Relaxed structures from a DFT study of CHCC adsorbed on Si-terminated ZrSi2(021) (axes c < a < b)

They can include metastable forms and reference structures, such as a clean host or a free molecule. Learned potentials proposed many of the starting structures, and made any amorphous part.

A slab (C3HSi36Zr18), relaxed in rev-vdW-DF2 with the first 30 atoms held:
58
Lattice="9.9472 0 0 -3.7619 9.2084 0 0 0 25" pbc="T T F"
Si 2.498 0.55 6
Si 4.559 3.619 6
Si 6.621 6.689 6
Si 7.399 1.712 6.352
Si -0.487 4.781 6.352
Si 1.575 7.851 6.352
Zr 9.669 0.187 7.045
Zr 1.783 3.256 7.045
Zr 3.845 6.326 7.045
Zr 4.782 1.242 7.301
Zr 6.844 4.311 7.301
Zr -1.041 7.381 7.301
Si -0.833 2.787 7.994
Si 1.229 5.856 7.994
Si 3.291 8.926 7.994
Si 2.007 0.879 8.345
Si 4.068 3.949 8.345
Si 6.13 7.018 8.345
Si 5.917 2.707 9.291
Si -1.969 5.777 9.291
Si 0.093 8.846 9.291
Si 8.756 0.8 9.642
Si 0.871 3.869 9.642
Si 2.932 6.939 9.642
Zr 3.141 2.345 10.335
Zr 5.202 5.414 10.335
Zr -2.683 8.484 10.335
Zr 6.14 0.33 10.591
Zr 8.202 3.4 10.591
Zr 0.316 6.469 10.591
Si 0.521 1.899 11.279
Si 2.568 4.953 11.273
Si 4.635 8.026 11.26
Si -2.447 6.11 11.636
Si -0.422 9.194 11.649
Si 5.41 3.039 11.667
Si 7.249 1.823 12.616
Si -0.646 4.872 12.601
Si 1.402 7.964 12.586
Si -3.541 9.078 12.931
Si 2.272 2.941 13.016
Si 4.28 5.973 12.995
Zr 4.527 1.377 13.626
Zr 6.615 4.483 13.611
Zr -1.225 7.53 13.608
Zr -0.38 2.436 13.907
Zr 1.649 5.561 13.868
Zr 3.744 8.641 13.884
Si 6.059 7.098 14.383
Si 1.868 0.983 14.488
Si 3.857 4.083 14.559
Si -0.887 4.998 14.94
Si 1.218 8.114 14.922
Si 6.822 2.151 15.022
C 8.29 1.152 15.515
C 5.153 7.852 15.866
C 4.887 9.175 15.891
H 4.88 7.204 16.707

A slab (C3HSi36Zr18), relaxed in rev-vdW-DF2 with the first 30 atoms held:
58
Lattice="9.9472 0 0 -3.7619 9.2084 0 0 0 25" pbc="T T F"
Si 2.498 0.55 6
Si 4.559 3.619 6
Si 6.621 6.689 6
Si 7.399 1.712 6.352
Si -0.487 4.781 6.352
Si 1.575 7.851 6.352
Zr 9.669 0.187 7.045
Zr 1.783 3.256 7.045
Zr 3.845 6.326 7.045
Zr 4.782 1.242 7.301
Zr 6.844 4.311 7.301
Zr -1.041 7.381 7.301
Si -0.833 2.787 7.994
Si 1.229 5.856 7.994
Si 3.291 8.926 7.994
Si 2.007 0.879 8.345
Si 4.068 3.949 8.345
Si 6.13 7.018 8.345
Si 5.917 2.707 9.291
Si -1.969 5.777 9.291
Si 0.093 8.846 9.291
Si 8.756 0.8 9.642
Si 0.871 3.869 9.642
Si 2.932 6.939 9.642
Zr 3.141 2.345 10.335
Zr 5.202 5.414 10.335
Zr -2.683 8.484 10.335
Zr 6.14 0.33 10.591
Zr 8.202 3.4 10.591
Zr 0.316 6.469 10.591
Si 0.514 1.887 11.273
Si 2.57 4.946 11.281
Si 4.644 8.037 11.25
Si -2.469 6.108 11.641
Si 5.386 3.061 11.652
Si -0.404 9.185 11.684
Si 7.214 1.856 12.579
Si -0.651 4.905 12.603
Si 1.443 7.942 12.632
Si 4.298 5.991 12.908
Si 2.257 2.934 12.998
Si -3.555 9.115 13.015
Zr 6.613 4.45 13.606
Zr -1.288 7.529 13.646
Zr 4.566 1.421 13.651
Zr 3.773 8.643 13.809
Zr -0.402 2.509 13.862
Zr 1.675 5.562 13.922
Si 3.897 4.047 14.491
Si 6.024 7.091 14.463
Si 1.806 1.035 14.557
Si 7.033 1.949 14.919
Si -0.884 5.046 14.941
Si 0.999 8.201 15.022
C 4.712 7.472 15.669
C 2.111 6.973 15.92
C 3.471 7.248 15.852
H 1.703 6.451 16.798
